Relaxed point defects in Cu2GeTeS2 (Imm2)

Each is one defect in a periodic cell, named by the atoms that it adds and removes. Nearby atoms may have rearranged, and its site needn't be the most stable one. Unless it was free, the lattice is the bulk crystal's, which may come from another functional.

W in place of one Cu atom (Cu15Ge8S16Te8W, charge +3), loosely relaxed in r2SCAN:
48
Lattice="7.868 0 -5.5487 -7.868 0 -5.5487 0 11.4679 0" pbc="T T T"
W 0.026 3.582 -11.013
Ge -0.01 11.308 -10.651
Te -0.005 5.743 -9.605
S -0.019 9.422 -9.455
S 0.002 1.975 -9.415
Cu 1.983 2.112 -8.267
Cu -2.018 9.335 -8.305
Cu 1.97 9.308 -8.336
Cu -1.987 2.117 -8.246
Ge -2.04 5.74 -7.818
Ge 2.02 5.744 -7.819
Te -5.896 11.448 -6.805
Te 1.964 11.441 -6.828
Te -1.97 11.45 -6.82
Te 5.884 11.451 -6.809
S -5.942 3.722 -6.75
S 5.988 3.691 -6.72
S -1.985 3.783 -6.715
S 1.992 3.778 -6.721
S -1.966 7.694 -6.728
S 1.969 7.701 -6.731
S 5.897 7.748 -6.727
S -5.888 7.758 -6.747
Cu -3.934 7.902 -5.575
Cu 0.001 7.919 -5.576
Cu 3.939 7.876 -5.569
Cu -3.94 3.574 -5.513
Cu -0.003 3.632 -5.54
Cu 3.937 3.58 -5.521
Ge 0.001 0.016 -5.083
Ge -3.927 11.466 -5.059
Ge 3.917 11.462 -5.061
Te 3.919 5.748 -4.072
Te -3.935 5.761 -4.061
Te -0.009 5.778 -4.071
S 0.012 1.977 -3.982
S -3.94 9.502 -3.96
S -0.012 9.53 -3.967
S 3.927 9.496 -3.971
S -3.925 1.954 -3.927
S 3.945 1.951 -3.935
Cu -1.947 2.074 -2.798
Cu 1.969 2.063 -2.788
Cu -1.976 9.366 -2.798
Cu 1.964 9.379 -2.825
Ge -1.964 5.817 -2.316
Ge 1.954 5.833 -2.341
Cu 0.009 7.919 -0.07

W in place of one Cu atom (Cu15Ge8S16Te8W, charge +1), loosely relaxed in r2SCAN:
48
Lattice="7.868 0 -5.5487 -7.868 0 -5.5487 0 11.4679 0" pbc="T T T"
W 0.005 3.607 -11.061
Ge 0.002 11.325 -10.422
Te -0.008 5.755 -9.635
S 0.007 2.154 -9.398
S -0.001 9.274 -9.449
Cu 2.03 2.148 -8.26
Cu -1.968 9.29 -8.295
Cu 1.973 9.296 -8.299
Cu -2.015 2.149 -8.244
Ge -1.995 5.744 -7.801
Ge 1.976 5.741 -7.808
S -5.903 7.751 -6.759
Te -5.962 11.422 -6.769
Te -1.969 11.449 -6.842
Te 5.965 11.417 -6.767
Te 1.969 11.452 -6.843
S -5.906 3.677 -6.745
S 5.918 3.673 -6.745
S -1.984 3.786 -6.69
S 1.99 3.784 -6.695
S -1.999 7.684 -6.682
S 1.987 7.689 -6.693
S 5.879 7.741 -6.747
Cu -0.004 7.882 -5.577
Cu -3.933 3.583 -5.501
Cu 0.003 3.625 -5.518
Cu 3.936 3.576 -5.501
Cu -3.99 7.89 -5.54
Cu 3.954 7.869 -5.525
Ge 3.958 11.447 -5.09
Ge -3.954 11.458 -5.093
Ge 0.002 11.465 -5.103
Te -3.964 5.742 -4.054
S 0.008 1.946 -3.98
Te 3.942 5.73 -4.047
Te -0.004 5.756 -4.047
S -3.937 9.52 -3.956
S -0.002 9.517 -3.984
S 3.942 9.509 -3.952
S -3.916 1.94 -3.944
S 3.94 1.932 -3.946
Cu -1.945 2.016 -2.775
Cu 1.963 2.018 -2.782
Cu -1.966 9.363 -2.809
Cu 1.964 9.373 -2.818
Ge -1.99 5.792 -2.316
Ge 1.971 5.795 -2.311
Cu -0.016 7.842 -0.097

W in place of one Cu atom (Cu15Ge8S16Te8W, charge -1), loosely relaxed in r2SCAN:
48
Lattice="7.868 0 -5.5487 -7.868 0 -5.5487 0 11.4679 0" pbc="T T T"
Ge -0.04 11.417 -10.384
Te 0.107 5.881 -9.599
S -0.053 2.332 -9.479
S 0.006 9.329 -9.465
Cu -2.034 2.241 -8.283
Cu 1.966 2.203 -8.301
Cu -1.967 9.325 -8.315
Cu 1.977 9.314 -8.302
Ge 2.135 5.736 -7.879
Ge -1.898 5.773 -7.804
Te -1.997 0.026 -6.873
Te 1.941 0.012 -6.876
S 5.691 3.598 -6.849
S -6.011 3.783 -6.789
S -5.866 7.742 -6.835
S 5.88 7.741 -6.792
Te -6.021 11.438 -6.79
Te 5.949 11.382 -6.797
S -2.082 3.82 -6.674
S 1.914 3.814 -6.706
S -2.027 7.723 -6.691
S 1.996 7.675 -6.718
W 7.729 3.8 -5.636
Cu 0 7.881 -5.606
Cu 3.966 7.899 -5.558
Cu 3.825 3.561 -5.511
Cu -4.071 3.705 -5.463
Cu -0.08 3.663 -5.54
Cu -4.015 7.773 -5.49
Ge -0.024 0.02 -5.135
Ge 3.94 0.013 -5.125
Ge -4.002 11.448 -5.123
Te 4.078 5.749 -4.126
S -3.991 1.952 -4.011
S -0.038 1.967 -4.01
Te -3.773 5.737 -3.966
Te -0.045 5.781 -4.03
S -3.959 9.496 -4.001
S -0.002 9.534 -4.027
S 3.937 9.538 -3.987
S 3.883 1.946 -3.937
Cu -1.969 9.316 -2.9
Cu 1.962 9.392 -2.857
Cu -2.02 1.97 -2.849
Cu 1.903 2.06 -2.754
Ge 2.072 5.809 -2.469
Ge -1.05 5.709 -1.54
Cu 0.014 7.985 -0.186

W in place of one Cu atom (Cu15Ge8S16Te8W, charge -3), loosely relaxed in r2SCAN:
48
Lattice="7.868 0 -5.5487 -7.868 0 -5.5487 0 11.4679 0" pbc="T T T"
Te -0.24 5.739 -10.631
Ge -0.158 11.141 -10.027
S -0.004 8.933 -9.484
S 0.119 2.418 -9.233
Cu -1.949 9.234 -8.29
Cu -1.949 2.235 -8.184
Cu 1.884 9.186 -8.205
Cu 2.116 2.26 -8.107
Ge 1.52 5.752 -7.855
Ge -1.407 5.748 -7.791
S -5.684 3.784 -6.91
S -5.811 7.742 -6.873
S 5.723 8.005 -6.947
Te 1.982 11.442 -6.885
Te -1.995 11.457 -6.861
Te -6.18 0.093 -6.652
S 6.097 3.174 -6.666
Te 6 11.26 -6.721
S -1.97 3.822 -6.574
S -2.017 7.679 -6.62
S 2.07 3.88 -6.533
S 1.973 7.629 -6.545
W -7.661 3.399 -5.673
Cu 4.07 3.637 -5.461
Cu -3.985 7.765 -5.48
Cu -0.047 7.84 -5.469
Cu 3.995 7.877 -5.46
Cu -3.918 3.727 -5.395
Cu 0.036 3.661 -5.432
Ge 0.003 11.461 -5.171
Ge -4.057 0.026 -5.137
Ge 3.981 11.442 -5.108
S 0.041 1.888 -3.992
Te 4.239 5.766 -3.962
S -4.111 9.541 -4.041
S -0.019 9.571 -3.981
S -3.921 1.947 -3.936
S 4.023 1.922 -3.934
Te -0.29 5.746 -3.875
Te -4.037 5.776 -3.866
S 3.908 9.564 -3.887
Cu -2.094 9.449 -3.118
Cu -1.938 1.764 -2.861
Cu 2.026 2.053 -2.841
Cu 1.902 9.52 -2.733
Ge 2.002 5.843 -2.577
Ge -2.137 5.75 -1.832
Cu -0.044 8.114 -0.554

W in place of one Cu atom (Cu15Ge8S16Te8W, charge -2, atomic moments summing to 0.8 μB), loosely relaxed in r2SCAN:
48
Lattice="7.868 0 -5.5487 -7.868 0 -5.5487 0 11.4679 0" pbc="T T T"
Ge -0.144 11.397 -10.268
Te 0.143 5.891 -9.682
S 0.029 2.393 -9.462
S 0.026 9.253 -9.461
Cu 2.022 2.197 -8.29
Cu -1.966 2.263 -8.322
Cu -1.956 9.318 -8.304
Cu 1.98 9.298 -8.287
Ge 2.116 5.738 -7.899
Ge -1.839 5.762 -7.8
Te -2.003 0.044 -6.891
Te 1.934 0.008 -6.879
S 5.656 3.566 -6.861
S -5.843 7.728 -6.857
S 5.869 7.758 -6.803
Te 5.951 11.379 -6.822
S -6.008 3.773 -6.737
S -2.078 3.805 -6.659
S 1.909 3.821 -6.701
S -2.038 7.718 -6.676
S 2.002 7.662 -6.698
Te -6.126 11.438 -6.743
W 7.679 3.849 -5.641
Cu -0.007 7.904 -5.611
Cu 3.806 3.555 -5.49
Cu -4.058 3.716 -5.464
Cu -0.079 3.662 -5.533
Cu -4.021 7.766 -5.469
Cu 3.969 7.902 -5.533
Ge -0.038 0.026 -5.151
Ge -4.048 11.443 -5.165
Ge 3.942 0.023 -5.145
Te 4.106 5.741 -4.119
Te -0.053 5.803 -4.062
S -3.977 1.937 -4.037
S -0.024 1.962 -4.008
S -3.974 9.507 -4.004
S 0 9.548 -4.024
S 3.942 9.557 -3.977
S 3.892 1.933 -3.913
Te -3.733 5.738 -3.939
Cu -2.003 1.96 -2.87
Cu -1.977 9.32 -2.908
Cu 1.965 9.415 -2.846
Cu 1.898 2.06 -2.717
Ge 2.064 5.765 -2.466
Ge -1.102 5.71 -1.585
Cu 0.03 7.998 -0.256

W in place of one Cu atom (Cu15Ge8S16Te8W, atomic moments summing to 0.7 μB), loosely relaxed in r2SCAN:
48
Lattice="7.868 0 -5.5487 -7.868 0 -5.5487 0 11.4679 0" pbc="T T T"
W -0.021 3.55 -11.029
Ge 0.019 11.278 -10.33
Te -0.031 5.754 -9.721
S -0.006 9.185 -9.438
S -0.001 2.151 -9.316
Cu -1.962 9.274 -8.264
Cu 1.967 9.276 -8.288
Cu -2.031 2.169 -8.209
Cu 2.031 2.158 -8.205
Ge -1.97 5.735 -7.815
Ge 1.919 5.746 -7.828
S 5.929 3.678 -6.751
S -5.893 7.774 -6.809
S 5.891 7.753 -6.8
Te -5.975 11.398 -6.754
Te -1.977 11.447 -6.837
Te 1.979 11.438 -6.833
S -5.959 3.623 -6.694
S 1.99 3.804 -6.671
S -1.999 7.665 -6.656
S 1.987 7.678 -6.672
Te 6.002 11.421 -6.743
S -2.027 3.794 -6.649
Cu -4.006 7.897 -5.551
Cu 3.985 7.907 -5.566
Cu -3.98 3.569 -5.452
Cu -0.011 3.636 -5.514
Cu 3.943 3.595 -5.493
Cu -0.001 7.843 -5.537
Ge -3.966 11.454 -5.087
Ge 0.003 11.466 -5.112
Ge 3.976 11.458 -5.089
Te -4.022 5.759 -4.08
Te 4.002 5.77 -4.114
S 0.014 1.941 -3.985
Te 0.014 5.738 -4.006
S -3.946 9.515 -3.956
S -0.004 9.522 -3.991
S 3.963 9.512 -3.961
S -3.92 1.922 -3.91
S 3.939 1.945 -3.941
Cu 1.973 9.387 -2.868
Cu -1.932 2.013 -2.772
Cu 1.963 1.993 -2.771
Cu -1.965 9.387 -2.833
Ge -2.023 5.777 -2.34
Ge 2.049 5.762 -2.304
Cu -0.003 7.846 -0.176

W in place of one Cu atom (Cu15Ge8S16Te8W, charge +2, atomic moments summing to 0.9 μB), loosely relaxed in r2SCAN:
48
Lattice="7.868 0 -5.5487 -7.868 0 -5.5487 0 11.4679 0" pbc="T T T"
W 0.007 3.587 -11.047
Ge -0.017 11.337 -10.63
Te -0.018 5.732 -9.629
S -0.012 9.428 -9.463
S -0.013 1.967 -9.429
Cu -2.01 2.129 -8.257
Cu 1.978 2.127 -8.269
Cu -1.993 9.322 -8.317
Cu 1.974 9.32 -8.331
Ge -2.026 5.739 -7.826
Ge 1.989 5.739 -7.834
Te -5.911 11.447 -6.809
Te -1.985 11.455 -6.834
Te 1.959 11.455 -6.837
Te 5.885 11.454 -6.817
S -5.925 3.711 -6.748
S 5.94 3.699 -6.741
S -1.989 3.782 -6.717
S 1.988 3.783 -6.72
S -1.977 7.69 -6.733
S 1.96 7.697 -6.742
S -5.901 7.762 -6.745
S 5.892 7.753 -6.74
Cu -3.95 7.897 -5.574
Cu -0.006 7.891 -5.588
Cu 3.932 7.881 -5.584
Cu -3.932 3.585 -5.51
Cu -0.001 3.625 -5.541
Cu 3.934 3.594 -5.51
Ge -3.937 0.001 -5.067
Ge -0.011 0.009 -5.094
Ge 3.913 11.46 -5.069
Te -3.948 5.759 -4.062
Te -0.013 5.76 -4.065
Te 3.914 5.752 -4.064
S -0.004 1.967 -3.985
S -3.937 9.511 -3.97
S -0.009 9.52 -3.988
S 3.929 9.5 -3.976
S -3.942 1.957 -3.937
S 3.931 1.951 -3.946
Cu -1.964 2.069 -2.795
Cu 1.956 2.062 -2.793
Cu -1.97 9.368 -2.811
Cu 1.959 9.373 -2.827
Ge -1.977 5.817 -2.319
Ge 1.948 5.826 -2.324
Cu -0.002 7.901 -0.052

Co in place of one Cu atom (CoCu15Ge8S16Te8, charge +2, atomic moments summing to 1.9 μB), loosely relaxed in r2SCAN:
48
Lattice="7.868 0 -5.5487 -7.868 0 -5.5487 0 11.4679 0" pbc="T T T"
Co 0.009 3.609 -11.088
Cu 0.01 7.909 -11.087
Ge -0.011 11.463 -10.649
Te 0.002 5.759 -9.577
S 0 1.971 -9.512
S -0.009 9.529 -9.499
Cu -1.959 2.12 -8.306
Cu 1.96 2.116 -8.307
Cu -1.988 9.31 -8.319
Cu 1.964 9.314 -8.322
Ge -1.986 5.708 -7.833
Ge 1.989 5.707 -7.832
Te -5.901 11.464 -6.831
Te -1.974 11.459 -6.83
Te 1.953 11.458 -6.825
Te 5.877 11.465 -6.829
S -5.894 3.759 -6.739
S -1.971 3.759 -6.726
S 1.972 3.757 -6.728
S 5.904 3.76 -6.733
S -5.888 7.707 -6.721
S -1.956 7.684 -6.742
S 1.975 7.686 -6.745
S 5.91 7.702 -6.722
Cu 0.014 7.884 -5.551
Cu -3.927 3.596 -5.531
Cu 0.001 3.605 -5.544
Cu 3.929 3.601 -5.531
Cu -3.914 7.893 -5.541
Cu 3.937 7.885 -5.545
Ge -3.937 0.023 -5.07
Ge -0.011 0.017 -5.071
Ge 3.915 0.018 -5.066
Te 0.002 5.737 -4.055
S 0 1.968 -3.958
Te -3.92 5.734 -4.038
Te 3.92 5.733 -4.038
S -3.936 9.519 -3.965
S -0.012 9.508 -3.969
S 3.919 9.511 -3.965
S -3.935 1.966 -3.944
S 3.939 1.966 -3.947
Cu -1.963 2.112 -2.764
Cu 1.966 2.108 -2.769
Cu -1.977 9.314 -2.77
Cu 1.95 9.311 -2.776
Ge -1.947 5.75 -2.298
Ge 1.949 5.754 -2.297

Co in place of one Cu atom (CoCu15Ge8S16Te8, atomic moments summing to 1.9 μB), loosely relaxed in r2SCAN:
48
Lattice="7.868 0 -5.5487 -7.868 0 -5.5487 0 11.4679 0" pbc="T T T"
Co -0.019 3.515 -11.021
Ge 0.006 11.432 -10.617
Te -0.01 5.695 -9.644
S 0.002 9.483 -9.506
S 0.016 1.903 -9.443
Cu -1.977 2.126 -8.307
Cu 2.002 2.122 -8.288
Cu -1.964 9.34 -8.315
Cu 1.972 9.34 -8.325
Ge 1.945 5.729 -7.852
Ge -1.96 5.731 -7.847
Te -5.895 0.001 -6.817
Te 5.9 0.012 -6.812
Te -1.969 11.464 -6.815
Te 1.974 11.458 -6.813
S -5.956 3.792 -6.709
S -1.984 3.775 -6.731
S 1.974 3.777 -6.728
S 5.934 3.804 -6.723
S -5.908 7.713 -6.748
S -1.968 7.691 -6.739
S 1.961 7.691 -6.746
S 5.9 7.716 -6.745
Cu -3.948 7.868 -5.558
Cu 3.927 7.863 -5.563
Cu -3.963 3.61 -5.549
Cu -0.007 3.614 -5.549
Cu 3.95 3.618 -5.545
Cu -0.004 7.855 -5.547
Ge -3.93 0.006 -5.06
Ge 0.004 0.009 -5.07
Ge 3.934 0.003 -5.058
Te -3.956 5.744 -4.067
Te -0.006 5.738 -4.057
Te 3.938 5.743 -4.06
S -3.913 1.971 -3.955
S 0.008 1.968 -3.962
S 3.929 1.969 -3.956
S -3.93 9.507 -3.964
S 0.003 9.511 -3.97
S 3.942 9.502 -3.966
Cu -1.962 9.366 -2.782
Cu 1.973 9.355 -2.792
Cu -1.952 2.14 -2.746
Cu 1.964 2.131 -2.738
Ge 1.961 5.746 -2.292
Ge -1.977 5.758 -2.304
Cu -0.008 7.847 -0.007

Co in place of one Cu atom (CoCu15Ge8S16Te8, charge -2), loosely relaxed in r2SCAN:
48
Lattice="7.868 0 -5.5487 -7.868 0 -5.5487 0 11.4679 0" pbc="T T T"
Ge 0.001 11.438 -10.336
Te -0.019 5.614 -9.782
S 0.009 2.221 -9.594
S 0.003 9.233 -9.486
Cu -1.938 2.167 -8.373
Cu 1.948 2.162 -8.356
Cu -1.938 9.315 -8.269
Cu 1.94 9.314 -8.268
Ge -1.871 5.746 -7.813
Ge 1.865 5.75 -7.828
Te -1.976 0.016 -6.838
Te 1.958 0.018 -6.839
S -5.893 7.682 -6.787
S 5.886 7.689 -6.796
S -5.974 3.717 -6.675
S 5.977 3.721 -6.686
S -1.984 3.757 -6.704
S 1.991 3.771 -6.707
S 1.995 7.699 -6.654
Te -5.972 11.443 -6.749
Te 5.962 11.45 -6.745
S -1.999 7.705 -6.65
Cu -3.968 3.606 -5.53
Cu 0.005 3.61 -5.54
Cu 3.977 3.612 -5.528
Cu -3.991 7.84 -5.505
Cu -0.006 7.844 -5.514
Cu 3.981 7.846 -5.507
Ge -0.004 0.004 -5.082
Ge -3.958 11.455 -5.08
Ge 3.949 11.459 -5.081
S 0.003 1.952 -3.959
S 3.928 1.953 -3.952
Te -4.01 5.722 -4.03
Te -0.002 5.714 -4.006
Te 4.007 5.728 -4.028
S 0.001 9.519 -3.961
S -3.914 1.947 -3.95
S -3.955 9.502 -3.941
S 3.951 9.506 -3.943
Cu -1.98 9.378 -2.786
Cu 1.979 9.362 -2.778
Cu -1.959 2.092 -2.726
Cu 1.957 2.088 -2.726
Ge -2.006 5.675 -2.302
Ge 2.011 5.667 -2.295
Cu -0.014 7.767 -0.097
Co -0.001 3.715 -0.032

Co in place of one Cu atom (CoCu15Ge8S16Te8, charge -1, atomic moments summing to 1.2 μB), loosely relaxed in r2SCAN:
48
Lattice="7.868 0 -5.5487 -7.868 0 -5.5487 0 11.4679 0" pbc="T T T"
Co 0.077 3.627 -10.977
Ge 0.069 11.423 -10.488
Te -0.007 5.754 -9.664
S -0.061 2.066 -9.427
S -0.02 9.341 -9.449
Cu -2.039 2.165 -8.29
Cu 1.941 2.151 -8.316
Cu -1.984 9.321 -8.294
Cu 1.957 9.316 -8.292
Ge 1.947 5.729 -7.863
Ge -1.936 5.727 -7.827
Te -5.9 0.022 -6.895
S -5.951 3.77 -6.761
S -5.89 7.713 -6.768
S 5.91 7.701 -6.783
Te -1.988 11.467 -6.84
Te 1.975 11.466 -6.84
Te 5.986 11.465 -6.825
S -2.003 3.776 -6.685
S 1.992 3.788 -6.723
S 5.992 3.779 -6.715
S -1.989 7.69 -6.701
S 1.971 7.668 -6.721
Cu 0.002 3.614 -5.558
Cu 3.993 3.626 -5.578
Cu 3.957 7.853 -5.574
Cu -4 3.597 -5.529
Cu -0.01 7.848 -5.547
Cu -3.961 7.871 -5.532
Ge -0.008 -0.001 -5.097
Ge 3.987 0 -5.113
Ge -3.973 11.464 -5.089
Te -3.943 5.729 -4.055
Te 0.02 5.734 -4.058
Te 3.994 5.742 -4.072
S -0.004 1.955 -3.983
S 3.924 1.97 -4.004
S 0.014 9.506 -3.979
S 3.946 9.502 -3.997
S -3.933 1.95 -3.946
S -3.942 9.511 -3.946
Cu 1.964 2.14 -2.812
Cu -1.956 9.362 -2.798
Cu 1.991 9.354 -2.804
Cu -1.961 2.128 -2.743
Ge -1.948 5.719 -2.311
Ge 2.007 5.742 -2.32
Cu -0.004 7.861 -0.068

Co in place of one Cu atom (CoCu15Ge8S16Te8, charge +1, atomic moments summing to 2.8 μB), loosely relaxed in r2SCAN:
48
Lattice="7.868 0 -5.5487 -7.868 0 -5.5487 0 11.4679 0" pbc="T T T"
Co 0.005 3.605 -11.081
Ge -0.001 11.441 -10.649
Te -0.004 5.756 -9.581
S 0.004 1.961 -9.514
S -0.003 9.519 -9.497
Cu -1.956 2.118 -8.305
Cu 1.964 2.115 -8.306
Cu -1.976 9.339 -8.32
Cu 1.975 9.337 -8.329
Ge -1.994 5.728 -7.825
Ge 1.982 5.728 -7.826
Te -5.891 11.459 -6.823
Te -1.968 11.46 -6.824
Te 1.963 11.458 -6.824
Te 5.888 11.462 -6.824
S -5.901 3.763 -6.736
S -1.975 3.766 -6.73
S 1.969 3.765 -6.732
S 5.905 3.764 -6.731
S -5.899 7.716 -6.725
S -1.964 7.693 -6.739
S 1.963 7.696 -6.742
S 5.899 7.71 -6.724
Cu -3.934 7.868 -5.551
Cu -0.003 7.863 -5.552
Cu 3.924 7.861 -5.556
Cu -3.933 3.599 -5.528
Cu -0.003 3.608 -5.542
Cu 3.927 3.604 -5.528
Cu 7.864 7.885 -5.55
Ge -3.928 0.003 -5.063
Ge 3.926 -0.001 -5.063
Ge -0.001 11.465 -5.069
Te -0.007 5.738 -4.059
S 0.005 1.959 -3.964
S 3.942 1.958 -3.951
Te -3.926 5.737 -4.043
Te 3.911 5.736 -4.04
S -3.928 9.509 -3.964
S -0.001 9.505 -3.965
S 3.932 9.504 -3.965
S -3.93 1.959 -3.947
Cu -1.958 2.111 -2.76
Cu 1.969 2.105 -2.762
Cu -1.965 9.341 -2.778
Cu 1.966 9.345 -2.786
Ge -1.953 5.766 -2.294
Ge 1.941 5.77 -2.291

Ti in place of one Cu atom (Cu15Ge8S16Te8Ti, charge +3), loosely relaxed in r2SCAN:
48
Lattice="7.868 0 -5.5487 -7.868 0 -5.5487 0 11.4679 0" pbc="T T T"
Cu -0.002 7.793 -11.07
Ge 0.009 11.28 -10.571
Te -0.021 5.554 -9.702
S 0.024 1.868 -9.475
S 0.003 9.375 -9.43
Cu -1.98 2.076 -8.298
Cu 2.016 2.074 -8.293
Cu -1.994 9.307 -8.323
Cu 2.006 9.298 -8.329
Ge -1.995 5.685 -7.889
Ge 1.962 5.683 -7.894
Te -5.903 0.041 -6.752
S -1.952 3.743 -6.762
S 1.927 3.742 -6.765
S -1.918 7.639 -6.782
S 1.925 7.641 -6.779
Te -1.967 11.436 -6.812
Te 1.957 11.431 -6.809
Te 5.905 0.045 -6.743
S -5.784 3.858 -6.721
S 5.761 3.872 -6.711
S -5.891 7.801 -6.7
S 5.898 7.802 -6.716
Cu -3.878 7.925 -5.61
Cu 3.893 7.903 -5.621
Cu -3.818 3.65 -5.451
Cu -0.012 3.636 -5.549
Cu 3.786 3.638 -5.454
Cu -0.001 7.848 -5.532
Ge -0.001 11.459 -5.062
Ge 3.882 0.036 -5.021
Ge -3.882 0.052 -5.024
Te -3.923 5.812 -4.055
Te 3.888 5.801 -4.056
S 0.008 1.993 -3.969
Te -0.01 5.747 -4.029
S -3.918 9.536 -3.979
S 0.006 9.509 -3.954
S 3.928 9.518 -3.98
S -3.867 2.007 -3.896
S 3.892 1.994 -3.898
Cu -1.963 9.413 -2.786
Cu 1.969 9.408 -2.784
Cu -1.854 2.193 -2.654
Cu 1.882 2.18 -2.668
Ge -1.977 5.905 -2.332
Ge 1.948 5.904 -2.315
Ti -0.014 3.108 -0.403

Ti in place of one Cu atom (Cu15Ge8S16Te8Ti, charge +1, atomic moments summing to 1.6 μB), loosely relaxed in r2SCAN:
48
Lattice="7.868 0 -5.5487 -7.868 0 -5.5487 0 11.4679 0" pbc="T T T"
Ge -0.003 11.363 -10.591
Te -0.007 5.777 -9.561
S -0.001 9.425 -9.481
S 0.006 1.87 -9.408
Cu -1.991 2.11 -8.268
Cu 1.997 2.114 -8.279
Cu -1.969 9.325 -8.315
Cu 1.969 9.323 -8.319
Ge -1.995 5.734 -7.801
Ge 1.982 5.734 -7.802
Te -5.915 0.008 -6.804
Te 5.907 0.007 -6.805
S -5.792 3.788 -6.828
S 5.802 3.789 -6.82
Te -1.979 11.446 -6.814
Te 1.974 11.449 -6.814
S -1.963 3.765 -6.716
S 1.961 3.764 -6.718
S -5.894 7.742 -6.742
S -1.973 7.699 -6.716
S 1.973 7.701 -6.719
S 5.891 7.738 -6.741
Cu -0.002 7.872 -5.552
Cu -3.909 3.605 -5.511
Cu -0.001 3.614 -5.527
Cu 3.907 3.604 -5.513
Cu -3.945 7.886 -5.547
Cu 3.937 7.872 -5.542
Ge -3.94 11.464 -5.07
Ge 0 11.465 -5.082
Ge 3.934 11.459 -5.068
Te 3.947 5.749 -4.066
Te -3.963 5.755 -4.065
Te -0.005 5.75 -4.066
S -3.934 1.954 -3.954
S 0.001 1.955 -3.966
S 3.945 1.95 -3.954
S -3.936 9.516 -3.953
S 0 9.514 -3.966
S 3.938 9.509 -3.953
Cu -1.968 2.095 -2.793
Cu 1.969 2.095 -2.801
Cu -1.964 9.377 -2.784
Cu 1.966 9.381 -2.785
Ge -1.987 5.815 -2.337
Ge 1.978 5.817 -2.335
Ti 0.01 3.54 -0.011
Cu -0.003 7.872 -0.05

Ti in place of one Cu atom (Cu15Ge8S16Te8Ti, charge -1), relaxed in r2SCAN:
48
Lattice="7.868 0 -5.5487 -7.868 0 -5.5487 0 11.4679 0" pbc="T T T"
Ge 0.013 11.285 -10.223
Te -0.023 5.737 -9.836
S 0.007 9.118 -9.432
S 0.03 2.317 -9.339
Cu -1.953 9.276 -8.274
Cu 1.965 9.277 -8.27
Cu -1.974 2.204 -8.232
Cu 2.039 2.201 -8.246
Ge -1.875 5.755 -7.812
Ge 1.865 5.754 -7.834
Te 1.99 -0.001 -6.859
S 5.834 3.73 -6.869
Te -1.963 11.46 -6.862
Te -6.012 -0.001 -6.781
S -5.815 3.728 -6.849
S -5.872 7.766 -6.803
S 5.878 7.758 -6.825
Te 6.037 11.441 -6.775
S 2.014 3.807 -6.655
S -1.978 3.803 -6.637
S -2.003 7.696 -6.636
S 2.016 7.69 -6.648
Cu 0.009 7.906 -5.564
Cu -3.946 3.581 -5.504
Cu 0.021 3.622 -5.525
Cu 3.976 3.578 -5.505
Cu -3.995 7.883 -5.52
Cu 4.004 7.872 -5.527
Ge 0.014 0.005 -5.135
Ge -3.985 11.459 -5.144
Ge 4.01 11.452 -5.134
Te -4.009 5.739 -4.069
Te 4.015 5.734 -4.07
Te 0.025 5.766 -4.064
S -3.931 1.922 -3.97
S 0.016 1.942 -3.993
S 3.992 1.924 -3.965
S -3.959 9.539 -3.97
S 0.018 9.543 -3.989
S 3.97 9.525 -3.968
Cu -1.97 9.408 -2.856
Cu -1.955 2.024 -2.824
Cu 1.998 2.045 -2.847
Cu 1.992 9.426 -2.819
Ge -2.008 5.797 -2.388
Ge 2.039 5.802 -2.359
Cu -0.008 7.865 -0.205
Ti 0.003 3.567 -0.064

Ti in place of one Cu atom (Cu15Ge8S16Te8Ti, charge -3), relaxed in r2SCAN:
48
Lattice="7.868 0 -5.5487 -7.868 0 -5.5487 0 11.4679 0" pbc="T T T"
Te -0.043 5.58 -10.423
Ge 0.001 11.027 -10.042
S 0.031 2.255 -9.414
S -0.007 8.818 -9.378
Cu -1.934 2.267 -8.259
Cu 1.977 2.244 -8.224
Cu -1.912 9.274 -8.174
Cu 1.907 9.263 -8.193
Ge -1.41 5.815 -7.686
Ge 1.385 5.799 -7.721
S -5.736 3.713 -6.908
S 5.719 3.713 -6.928
S -5.811 7.776 -6.861
S 5.798 7.775 -6.868
Te -1.968 0.035 -6.842
Te 1.971 0.017 -6.831
Te 6.058 0.005 -6.717
Te -6.053 11.461 -6.717
S -1.973 3.809 -6.595
S 1.975 3.82 -6.598
S -2.04 7.729 -6.503
S 2.011 7.713 -6.522
Cu 0.002 3.595 -5.467
Cu -3.934 3.655 -5.466
Cu 3.926 3.678 -5.453
Cu -0.007 7.916 -5.457
Cu -4.042 7.808 -5.419
Cu 4.008 7.8 -5.439
Ge -4.012 11.455 -5.116
Ge 0.003 11.463 -5.11
Ge 4.018 11.457 -5.106
S -3.976 1.928 -3.961
S 4.005 1.938 -3.962
Te -0.006 5.742 -3.987
S 0.017 1.912 -3.943
Te -4.24 5.727 -3.943
Te 4.228 5.741 -3.925
S -4.022 9.549 -3.93
S 4.025 9.538 -3.937
S 0.001 9.578 -3.91
Cu -1.988 2.018 -2.854
Cu 2.028 2.013 -2.843
Cu -2.032 9.476 -2.825
Cu 2.035 9.473 -2.832
Ge -2.134 5.795 -2.44
Ge 2.119 5.792 -2.424
Cu -0.005 7.906 -0.375
Ti -0.009 3.329 -0.292
